Relaxed crystal structures

CaSeO4 (Pbcn), relaxed in r2SCAN:
{"group": "Pbcn", "cell": {"a": 5.252, "b": 12.196, "c": 4.688}, "sites": [["Ca", "4c", 0, 0.3338, 0.25], ["Se", "4c", 0, 0.0718, 0.25], ["O", "8d", 0.1902, 0.9555, 0.435], ["O", "8d", 0.2091, 0.1664, 0.3742]]}

CaSeO4 (P21/c), relaxed in r2SCAN:
{"group": "P2_1/c", "cell": {"a": 7.497, "b": 7.348, "c": 9.196, "beta": 141.57}, "sites": [["Ca", "4e", 0.1313, 0.0999, 0.2624], ["Se", "4e", 0.4198, 0.5202, 0.2647], ["O", "4e", 0.1596, 0.8488, 0.1202], ["O", "4e", 0.1333, 0.6678, 0.161], ["O", "4e", 0.4042, 0.6053, 0.0849], ["O", "4e", 0.7086, 0.6159, 0.5277]]}

CaSeO4 (C2/c), relaxed in r2SCAN:
{"group": "C2/c", "cell": {"a": 11.008, "b": 4.776, "c": 5.227, "beta": 106.11}, "sites": [["Ca", "4e", 0, 0.2221, 0.25], ["Se", "4c", 0.25, 0.25, 0], ["O", "8f", 0.1834, 0.0411, 0.6789], ["O", "8f", 0.104, 0.3844, 0.9431]]}

CaSeO4 (P3121), relaxed in r2SCAN:
{"group": "P3_121", "cell": {"a": 4.815, "c": 12.262}, "sites": [["Ca", "3a", 0.4202, 0, "1/3"], ["Se", "3b", 0.2774, 0, "5/6"], ["O", "6c", 0.5168, 0.5482, 0.3893], ["O", "6c", 0.235, 0.3195, 0.8319]]}

CaSeO4 (Cmcm), relaxed in r2SCAN:
{"group": "Cmcm", "cell": {"a": 5.654, "b": 8.497, "c": 7.573}, "sites": [["Ca", "4a", 0, 0, 0], ["Se", "4c", 0, 0.3671, 0.25], ["O", "8f", 0, 0.2654, 0.0677], ["O", "8g", 0.2406, 0.4789, 0.25]]}

CaSeO4 (P-43m), relaxed in r2SCAN:
{"group": "P-43m", "cell": {"a": 4.464}, "sites": [["Ca", "1a", 0, 0, 0], ["Se", "1b", 0.5, 0.5, 0.5], ["O", "4e", 0.2886, 0.2886, 0.2886]]}
